Relaxed crystal structures

Pb3EuCl8 (R-3m), relaxed in r2SCAN+rVV10:
{"group": "R-3m", "cell": {"a": 4.402, "c": 64.323}, "sites": [["Pb", "3a", 0, 0, 0], ["Pb", "6c", 0, 0, 0.0854], ["Eu", "3b", 0, 0, 0.5], ["Cl", "6c", 0, 0, 0.1872], ["Cl", "6c", 0, 0, 0.27], ["Cl", "6c", 0, 0, 0.3557], ["Cl", "6c", 0, 0, 0.4412]]}

KNaPbCl6 (P-31c), relaxed in r2SCAN+rVV10:
{"group": "P-31c", "cell": {"a": 6.945, "c": 12.819}, "sites": [["K", "2b", 0, 0, 0], ["Na", "2c", "1/3", "2/3", 0.25], ["Pb", "2d", "2/3", "1/3", 0.25], ["Cl", "12i", 0.38, 0.024, 0.1348]]}

RaPbCl6 (R-3), relaxed in r2SCAN+rVV10:
{"group": "R-3", "cell": {"a": 9.324, "c": 8.645}, "sites": [["Pb", "3a", 0, 0, 0], ["Ra", "3b", 0, 0, 0.5], ["Cl", "18f", 0.1826, 0.2369, 0.1812]]}

KLiPbCl6 (R3), relaxed in r2SCAN+rVV10:
{"group": "R3", "cell": {"a": 7.082, "c": 16.846}, "sites": [["Pb", "3a", 0, 0, 0], ["Li", "3a", 0, 0, 0.4997], ["K", "3a", 0, 0, 0.2569], ["Cl", "9b", 0.5787, 0.0073, 0.2448], ["Cl", "9b", 0.3999, -0.0073, 0.7502]]}

KLiPbCl6 (P-31c), relaxed in r2SCAN+rVV10:
{"group": "P-31c", "cell": {"a": 6.58, "c": 13.409}, "sites": [["K", "2b", 0, 0, 0], ["Li", "2c", "1/3", "2/3", 0.25], ["Pb", "2d", "2/3", "1/3", 0.25], ["Cl", "12i", 0.37, 0.0001, 0.1408]]}

Li2PbCl6 (P-31c), relaxed in r2SCAN+rVV10:
{"group": "P-31c", "cell": {"a": 6.332, "c": 11.588}, "sites": [["Li", "2b", 0, 0, 0], ["Li", "2c", "1/3", "2/3", 0.25], ["Pb", "2d", "2/3", "1/3", 0.25], ["Cl", "12i", 0.3402, -0.003, 0.1254]]}

K2PbCl6 (P21/c), relaxed in r2SCAN:
{"group": "P2_1/n", "cell": {"a": 7.129, "b": 7.497, "c": 10.028, "beta": 90.93}, "sites": [["Pb", "2a", 0, 0, 0], ["K", "4e", 0.5207, 0.9283, 0.2497], ["Cl", "4e", 0.077, 0.0108, 0.2476], ["Cl", "4e", 0.1903, 0.2843, 0.9644], ["Cl", "4e", 0.2913, 0.8105, 0.9599]]}

KNaPbCl6 (P21), relaxed in r2SCAN+rVV10:
{"group": "P2_1", "cell": {"a": 6.749, "b": 7.189, "c": 9.971, "beta": 91.2}, "sites": [["Pb", "2a", 0.7326, 0, 0.7376], ["K", "2a", 0.2819, 0.9251, 1.0057], ["Na", "2a", 0.2168, 0.1027, 0.5233], ["Cl", "2a", 0.8335, 0.0095, 0.9853], ["Cl", "2a", 0.6157, 0.971, 0.4961], ["Cl", "2a", 0.9204, 0.3008, 0.6919], ["Cl", "2a", 0.5437, 0.7049, 0.7885], ["Cl", "2a", 0.04, 0.8125, 0.6798], ["Cl", "2a", 0.4277, 0.195, 0.7891]]}
